Relaxed crystal structures

PdSO3 (P21/m), relaxed in optB86b-vdW:
{"group": "P2_1/m", "cell": {"a": 5.076, "b": 6.347, "c": 5.071, "beta": 118.05}, "sites": [["Pd", "2e", 0.1527, 0.25, 0.346], ["S", "2e", 1.009, 0.25, 0.689], ["O", "2e", 0.2743, 0.25, 0.9948], ["O", "4f", 0.2002, 0.5675, 0.3519]]}

PdPS (Pbcn), relaxed in optB86b-vdW:
{"group": "Pbcn", "cell": {"a": 13.381, "b": 5.704, "c": 5.727}, "sites": [["Pd", "8d", 0.1127, 0.2483, 0.1613], ["P", "8d", 0.0818, 0.8699, 0.2836], ["S", "8d", 0.1541, 0.6357, 0.0467]]}

Pd3P2S8 (P-3m1), relaxed in optB86b-vdW:
{"group": "P-3m1", "cell": {"a": 6.857, "c": 7.3}, "sites": [["Pd", "3e", 0.5, 0, 0], ["P", "2d", "1/3", "2/3", 0.3354], ["S", "2d", "1/3", "2/3", 0.5991], ["S", "6i", 0.178, 0.822, 0.1873]]}

PdS2 (Pbca), relaxed in optB86b-vdW:
{"group": "Pbca", "cell": {"a": 5.499, "b": 5.581, "c": 7.467}, "sites": [["Pd", "4a", 0, 0, 0], ["S", "8c", 0.1051, 0.1106, 0.4153]]}

PdHfS4 (P-3m1), relaxed in optB86b-vdW:
{"group": "P-3m1", "cell": {"a": 3.577, "c": 11.013}, "sites": [["Pd", "1a", 0, 0, 0], ["Hf", "1b", 0, 0, 0.5], ["S", "2d", "1/3", "2/3", 0.1111], ["S", "2d", "1/3", "2/3", 0.6339]]}

Pd3W4S14 (P312), relaxed in optB86b-vdW:
{"group": "P312", "cell": {"a": 6.266, "c": 12.037}, "sites": [["Pd", "1a", 0, 0, 0], ["Pd", "1c", "1/3", "2/3", 0], ["Pd", "1e", "2/3", "1/3", 0], ["S", "6l", 0.3344, 0.0009, 0.1], ["W", "1b", 0, 0, 0.5], ["W", "3k", 0.5001, 0.4999, 0.5], ["S", "2i", "2/3", "1/3", 0.3675], ["S", "6l", 0.1676, 0.3335, 0.3681]]}

MgPdS2Cl2 (P-3m1), relaxed in optB86b-vdW:
{"group": "P-3m1", "cell": {"a": 3.571, "c": 11.327}, "sites": [["Pd", "1a", 0, 0, 0], ["Mg", "1b", 0, 0, 0.5], ["S", "2d", "1/3", "2/3", 0.1084], ["Cl", "2d", "1/3", "2/3", 0.6236]]}

Pd3W4Se4S10 (C2), relaxed in optB86b-vdW:
{"group": "C2", "cell": {"a": 6.327, "b": 10.959, "c": 12.302, "beta": 95.57}, "sites": [["Pd", "2a", 0, 0, 0], ["Pd", "2a", 0, 0.3375, 0], ["Pd", "2a", 0, 0.6627, 0], ["S", "4c", 0.6897, 0.0001, 0.0974], ["Se", "4c", 0.6854, 0.3313, 0.1103], ["Se", "4c", 0.6853, 0.6688, 0.1104], ["W", "2b", 0, 0.5839, 0.5], ["W", "2b", 0, 0.0839, 0.5], ["W", "4c", 0.25, 0.8338, 0.4999], ["S", "4c", 0.9758, 0.7506, 0.3709], ["S", "4c", 0.4757, 0.7506, 0.371], ["S", "4c", 0.2256, 0.0005, 0.3707], ["S", "4c", 0.7256, 0.0005, 0.3717]]}

PdPtHfS6 (P3m1), relaxed in optB86b-vdW:
{"group": "P3m1", "cell": {"a": 3.581, "c": 15.862}, "sites": [["Pd", "1a", 0, 0, 0], ["Pt", "1a", 0, 0, 0.3037], ["Hf", "1a", 0, 0, 0.6522], ["S", "1b", "1/3", "2/3", 0.0766], ["S", "1b", "1/3", "2/3", 0.3813], ["S", "1b", "1/3", "2/3", 0.745], ["S", "1c", "2/3", "1/3", 0.9224], ["S", "1c", "2/3", "1/3", 0.2269], ["S", "1c", "2/3", "1/3", 0.5592]]}

PdPtHfS6 (P312), relaxed in optB86b-vdW:
{"group": "P312", "cell": {"a": 6.048, "c": 5.886}, "sites": [["Hf", "1a", 0, 0, 0], ["Pd", "1c", "1/3", "2/3", 0], ["Pt", "1e", "2/3", "1/3", 0], ["S", "6l", 0.3513, 0.0001, 0.2384]]}

PdPtHfS6 (Cm), relaxed in optB86b-vdW:
{"group": "Cm", "cell": {"a": 17.624, "b": 3.609, "c": 5.687, "beta": 83.71}, "sites": [["Pd", "2a", 0, 0, 0], ["Hf", "2a", 0.67, 0, 0.4679], ["Pt", "2a", 0.3309, 0, 0.3841], ["S", "2a", 0.5262, 0, 0.261], ["S", "2a", 0.4491, 0, 0.5544], ["S", "2a", 0.1093, 0, 0.7258], ["S", "2a", 0.8717, 0, 0.126], ["S", "2a", 0.2134, 0, 0.1721], ["S", "2a", 0.7888, 0, 0.6546]]}
